Relaxed structures: Al0.0625Ga0.9375As/Al0.25Ga0.75As0.8125Sb0.1875 on GaAs(001)

Each layer is strained to the substrate's lattice, and an alloy is one quasirandom cell.

A superlattice of the two layers (Al9As43Ga39Sb5), relaxed in r2SCAN:
96
Lattice="7.9917 0 0 0 7.9917 0 0 0 34.4302" pbc="T T T"
Ga 3.997 4.001 0.652
Ga 7.982 4.081 0.727
Ga 3.965 7.984 0.684
Al 0.016 7.891 0.777
As 2.012 4.015 2.106
As 5.97 4.017 2.111
As 5.966 7.97 2.112
As 2.014 7.971 2.156
Ga 1.998 2.009 3.521
Ga 5.989 1.998 3.506
Ga 5.959 5.993 3.549
Ga 2.02 5.981 3.56
As 3.997 2.002 4.935
As 7.986 2.001 4.927
As 7.984 5.99 4.935
As 3.993 5.989 4.985
Ga 7.989 0.001 6.345
Ga 7.987 3.995 6.35
Ga 3.994 0.01 6.363
Ga 3.996 3.985 6.368
As 1.992 0.004 7.767
As 5.996 0.004 7.767
As 1.993 3.992 7.766
As 5.995 3.992 7.767
Ga 1.994 2 9.18
Ga 5.995 2.002 9.178
Ga 1.996 5.993 9.176
Ga 5.994 5.991 9.174
As 3.997 2.001 10.588
As 7.988 2 10.589
As 3.998 5.992 10.588
As 7.989 5.994 10.59
Ga 4.004 0.002 11.996
Al 7.98 0.005 11.991
Ga 0.001 3.994 12.002
Ga 3.994 3.996 12.006
As 1.993 0.007 13.376
As 5.996 0.008 13.42
As 1.996 3.995 13.422
As 5.996 3.992 13.418
Ga 2.003 1.976 14.815
Ga 5.992 2.003 14.848
Ga 1.989 6.023 14.798
Ga 6 5.993 14.823
As 0.011 6.016 16.242
As 3.982 6.015 16.199
As 0.018 1.98 16.251
As 3.982 1.988 16.252
Al 0.107 4.001 17.617
Ga 3.918 4.031 17.601
Ga 4.009 7.967 17.668
Al 7.985 7.991 17.698
As 2.021 4.027 19.122
Sb 5.985 4.011 19.128
As 2.016 7.978 19.076
As 5.98 7.968 19.133
Al 2.097 1.981 20.466
Ga 5.888 1.908 20.604
Ga 2.009 6.033 20.565
Ga 5.99 6.073 20.681
Sb 0.034 1.965 22.037
As 0.04 6.046 22.046
As 3.945 1.958 22.051
As 3.964 6.029 22.052
Ga 3.916 3.997 23.42
Ga 0.099 4.092 23.486
Ga 3.977 7.986 23.532
Al 0.008 7.904 23.617
As 2.022 4.011 24.969
Sb 5.986 4.009 24.97
As 2.013 7.98 24.979
As 5.973 7.973 24.991
Ga 2.005 1.983 26.384
Ga 2.018 6.011 26.399
Ga 5.994 1.913 26.484
Ga 5.978 6.072 26.507
As 0.039 1.959 27.858
As 3.965 1.964 27.863
As 0.037 6.028 27.858
As 3.962 6.026 27.861
Al 0.104 3.994 29.213
Ga 3.924 4.011 29.212
Al 0.025 7.988 29.335
Ga 3.969 7.973 29.324
As 2.016 4.014 30.723
Sb 5.991 4.002 30.736
As 5.98 7.965 30.734
As 2.007 7.977 30.769
Al 2.094 2.01 32.121
Ga 5.893 1.896 32.211
Ga 2.004 5.989 32.208
Ga 5.988 6.071 32.283
Sb 0.015 1.977 33.673
As 3.966 1.98 33.677
As 0.017 6.012 33.672
As 3.978 6.008 33.67
